Relaxed point defects in Ni9Al6Si10 (Imm2)

Each is one defect in a periodic cell, named by the atoms that it adds and removes. Nearby atoms may have rearranged, and its site needn't be the most stable one. Unless it was free, the lattice is the bulk crystal's, which may come from another functional.

One Ni vacancy (Al24Ni35Si40), relaxed in PBEsol:
99
Lattice="-7.7387 -7.7188 0 15.4774 0 0 0 0 10.9377" pbc="T T T"
Ni 7.739 0 0.004
Si 7.739 -5.791 1.328
Al -1.95 -3.865 1.332
Al 1.95 -3.865 1.332
Al 5.789 -3.854 1.332
Al 9.688 -3.854 1.332
Si 0 -1.928 1.328
Al 1.91 0 1.324
Al 13.567 0 1.324
Si -3.871 -5.791 1.362
Si 3.871 -5.791 1.362
Si 0 -5.736 1.37
Si 7.739 -1.982 1.37
Si 3.868 -1.927 1.362
Si 11.609 -1.927 1.362
Al 5.724 0 1.405
Al 9.753 0 1.405
Ni -3.869 -3.859 2.742
Ni 3.869 -3.859 2.742
Ni 7.739 -3.877 2.737
Ni 0 -3.842 2.737
Ni 3.824 0 2.684
Ni 11.653 0 2.684
Ni 0 0 2.789
Ni 7.739 0 2.78
Al -3.867 -5.866 4.028
Al 3.867 -5.866 4.028
Si -1.891 -3.864 4.035
Si 1.891 -3.864 4.035
Si 5.847 -3.855 4.035
Si 9.63 -3.855 4.035
Al 3.872 -1.853 4.028
Al 11.606 -1.853 4.028
Si 0 -5.77 4.064
Si 7.739 -5.78 4.082
Si 0 -1.938 4.082
Si 7.739 -1.949 4.064
Si 1.95 0 4.082
Si 5.773 0 4.075
Si 9.704 0 4.075
Si 13.528 0 4.082
Ni -1.884 -5.778 5.407
Ni 1.884 -5.778 5.407
Ni 5.842 -5.766 5.407
Ni 9.636 -5.766 5.407
Ni -1.897 -1.952 5.407
Ni 1.897 -1.952 5.407
Ni 5.854 -1.941 5.407
Ni 9.623 -1.941 5.407
Ni -3.869 -3.859 5.468
Ni 3.869 -3.859 5.468
Si -3.868 -5.842 6.836
Si 0 -5.777 6.841
Si 3.868 -5.842 6.836
Si 7.739 -5.787 6.827
Si 0 -1.932 6.827
Si 3.871 -1.876 6.836
Si 7.739 -1.942 6.841
Si 11.606 -1.876 6.836
Al 1.93 0 6.79
Al 5.81 0 6.803
Al 9.668 0 6.803
Al 13.548 0 6.79
Al -1.855 -3.861 6.869
Al 1.855 -3.861 6.869
Al 5.883 -3.858 6.869
Al 9.594 -3.858 6.869
Ni -3.869 -3.859 8.232
Ni 3.869 -3.859 8.232
Ni 7.739 -3.894 8.21
Ni 0 -3.825 8.21
Ni 0 0 8.16
Ni 3.855 0 8.227
Ni 7.739 0 8.198
Ni 11.623 0 8.227
Si -3.86 -5.794 9.538
Si 3.86 -5.794 9.538
Al 0 -5.716 9.499
Al 7.739 -2.003 9.499
Si 3.878 -1.925 9.538
Si 11.599 -1.925 9.538
Si 1.92 0 9.541
Si 5.765 0 9.501
Si 9.712 0 9.501
Si 13.557 0 9.541
Al 7.739 -5.811 9.562
Si -1.92 -3.862 9.552
Si 1.92 -3.862 9.552
Si 5.819 -3.857 9.552
Si 9.658 -3.857 9.552
Al 0 -1.908 9.562
Ni -5.739 -5.783 10.874
Ni -1.973 -5.811 10.879
Ni 1.973 -5.811 10.879
Ni 5.739 -5.783 10.874
Ni 1.999 -1.935 10.874
Ni 5.766 -1.908 10.879
Ni 9.712 -1.908 10.879
Ni 13.478 -1.935 10.874
